Relaxed surfaces of Cu2CdSiSe4 (Pmn21)

Miller indices refer to the conventional cell with roughly a = 8.1 Å, b = 6.9 Å, c = 6.6 Å. A slab's termination, or an adsorbate's site, needn't be the most stable one. Unless it was free, the lattice is the bulk crystal's, which may come from another functional.

A (010) slab with CO added as an adsorbate (1 C, 4 Cd, 8 Cu, 1 O, 16 Se and 4 Si atoms), relaxed in r2SCAN with the first 22 atoms held:
34
Lattice="6.5689 0 0 0 8.0142 0 0 0 25.8646" pbc="T T F"
Se 5.689 2.188 5.883
Se 5.689 5.826 5.883
Cu 3.507 2.052 6.696
Se 2.21 4.007 6.687
Cu 3.507 5.962 6.696
Si 6.466 4.007 7.031
Cd 6.4 0 7.219
Se 2.539 0 7.337
Cd 3.239 4.007 9.186
Se 5.91 4.007 9.274
Si 3.212 0 9.539
Se 5.508 0 9.706
Cu 6.552 2.022 10.486
Cu 6.552 5.993 10.486
Se 2.387 1.858 10.608
Se 2.387 6.157 10.608
Se 5.671 2.15 12.757
Se 5.671 5.865 12.757
Cu 3.268 1.985 12.878
Cu 3.268 6.029 12.878
Se 2.223 4.007 13.659
Si 6.496 4.007 13.826
Se 2.627 0.009 14.094
Cd 6.537 0.006 14.14
Se 5.847 4.027 16.034
Cd 3.141 4.047 16.133
Si 3.165 0.043 16.339
Se 5.493 0.089 16.591
Cu 0.183 6.121 16.655
Se 2.41 1.863 17.49
Cu 6.553 2.117 17.47
Se 2.384 6.231 17.466
C 5.943 2.509 19.151
O 5.589 2.711 20.21

A (010) slab (4 Cd, 8 Cu, 16 Se and 4 Si atoms), relaxed in r2SCAN with the first 22 atoms held:
32
Lattice="6.5689 0 0 0 8.0142 0 0 0 25.8646" pbc="T T F"
Se 5.689 2.188 5.883
Se 5.689 5.826 5.883
Cu 3.507 2.052 6.696
Se 2.21 4.007 6.687
Cu 3.507 5.962 6.696
Si 6.466 4.007 7.031
Cd 6.4 0 7.219
Se 2.539 0 7.337
Cd 3.239 4.007 9.186
Se 5.91 4.007 9.274
Si 3.212 0 9.539
Se 5.508 0 9.706
Cu 6.552 2.022 10.486
Cu 6.552 5.993 10.486
Se 2.387 1.858 10.608
Se 2.387 6.157 10.608
Se 5.671 2.15 12.757
Se 5.671 5.865 12.757
Cu 3.268 1.985 12.878
Cu 3.268 6.029 12.878
Se 2.223 4.007 13.659
Si 6.496 4.007 13.826
Se 2.628 0.002 14.094
Cd 6.526 0 14.187
Se 5.827 4.025 16.029
Cd 3.117 4.024 16.142
Si 3.18 0.012 16.337
Se 5.495 0.026 16.686
Cu 0.23 1.981 16.674
Cu 0.218 6.086 16.663
Se 2.409 1.833 17.483
Se 2.402 6.208 17.483

A (010) slab (4 Cd, 8 Cu, 16 Se and 4 Si atoms), relaxed in HSE06+D4 with the first 22 atoms held:
32
Lattice="6.5689 0 0 0 8.0142 0 0 0 25.8646" pbc="T T F"
Se 5.689 2.188 5.883
Se 5.689 5.826 5.883
Cu 3.507 2.052 6.696
Se 2.21 4.007 6.687
Cu 3.507 5.962 6.696
Si 6.466 4.007 7.031
Cd 6.4 0 7.219
Se 2.539 0 7.337
Cd 3.239 4.007 9.186
Se 5.91 4.007 9.274
Si 3.212 0 9.539
Se 5.508 0 9.706
Cu 6.552 2.022 10.486
Cu 6.552 5.993 10.486
Se 2.387 1.858 10.608
Se 2.387 6.157 10.608
Se 5.671 2.15 12.757
Se 5.671 5.865 12.757
Cu 3.268 1.985 12.878
Cu 3.268 6.029 12.878
Se 2.223 4.007 13.659
Si 6.496 4.007 13.826
Se 2.603 0 14.063
Cd 6.526 0 14.108
Se 5.827 4.007 16.002
Cd 3.15 4.007 16.102
Si 3.193 0 16.274
Se 5.489 0 16.579
Cu 0.24 1.951 16.627
Cu 0.24 6.063 16.627
Se 2.445 1.818 17.42
Se 2.445 6.196 17.42

A (010) slab with CO added as an adsorbate (1 C, 4 Cd, 8 Cu, 1 O, 16 Se and 4 Si atoms), relaxed in HSE06+D4 with the first 22 atoms held:
34
Lattice="6.5689 0 0 0 8.0142 0 0 0 25.8646" pbc="T T F"
Se 5.689 2.188 5.883
Se 5.689 5.826 5.883
Cu 3.507 2.052 6.696
Se 2.21 4.007 6.687
Cu 3.507 5.962 6.696
Si 6.466 4.007 7.031
Cd 6.4 0 7.219
Se 2.539 0 7.337
Cd 3.239 4.007 9.186
Se 5.91 4.007 9.274
Si 3.212 0 9.539
Se 5.508 0 9.706
Cu 6.552 2.022 10.486
Cu 6.552 5.993 10.486
Se 2.387 1.858 10.608
Se 2.387 6.157 10.608
Se 5.671 2.15 12.757
Se 5.671 5.865 12.757
Cu 3.268 1.985 12.878
Cu 3.268 6.029 12.878
Se 2.223 4.007 13.659
Si 6.496 4.007 13.826
Se 2.609 0.005 14.068
Cd 6.546 0.012 14.07
Se 5.85 4.018 16.008
Cd 3.167 4.037 16.096
Si 3.177 0.031 16.283
Se 5.487 0.085 16.489
Cu 0.198 6.118 16.629
Se 2.446 1.85 17.431
Cu 0.014 2.082 17.381
Se 2.424 6.222 17.416
C 5.927 2.462 19.091
O 5.553 2.658 20.134
